Relaxed point defects in NbCoAs (Pnma)

Each is one defect in a periodic cell, named by the atoms that it adds and removes. Nearby atoms may have rearranged, and its site needn't be the most stable one. Unless it was free, the lattice is the bulk crystal's, which may come from another functional.

One interstitial H atom (As16Co16HNb16), relaxed in PBEsol with the lattice free:
49
Lattice="6.223 0 7.0599 6.2397 0 -7.0747 -6.2313 7.4449 0.0074" pbc="T T T"
As 4.5 2.779 -6.203
Nb 6.403 0.94 -5.859
Nb 3.288 4.66 -4.761
As 1.406 6.518 -4.385
Co 5.327 2.794 -3.987
Co -0.903 6.539 -3.987
Co 7.19 0.936 -3.097
Co 0.955 4.66 -3.064
As -1.36 4.66 -2.753
As 4.874 0.942 -2.69
As 4.89 4.66 -2.698
Nb 3.003 2.798 -2.32
Nb -3.23 6.519 -2.305
Nb 3.003 6.523 -2.32
Nb -0.126 2.772 -1.22
Nb 6.115 2.798 -1.227
Nb -0.126 6.549 -1.22
As 1.769 0.935 -0.863
As 8 0.941 -0.871
As 1.828 4.66 -0.863
Co 4.077 0.947 -0.464
Co 10.308 0.929 -0.471
Co -2.123 4.66 -0.479
H -0.51 4.66 -0.547
Co 4.125 4.66 -0.471
Co 2.178 2.796 0.445
Co 8.413 2.789 0.448
Co 2.178 6.524 0.445
Co -4.049 6.531 0.463
As 4.51 2.799 0.846
As 4.51 6.521 0.846
As -1.74 6.541 0.871
Nb 6.394 0.936 1.208
Nb 0.181 4.66 1.226
Nb 6.403 4.66 1.21
Nb 3.273 0.948 2.303
Nb 9.504 0.928 2.296
Nb 3.267 4.66 2.28
As 1.397 2.798 2.684
As 7.629 2.803 2.675
As 1.397 6.522 2.684
Co 5.32 2.782 3.072
Co -0.913 6.526 3.088
Co 7.181 0.94 3.97
Co 0.965 4.66 3.987
As 4.865 0.934 4.377
Nb 2.993 2.802 4.755
Nb -0.125 6.523 5.847
As 1.763 4.66 6.217
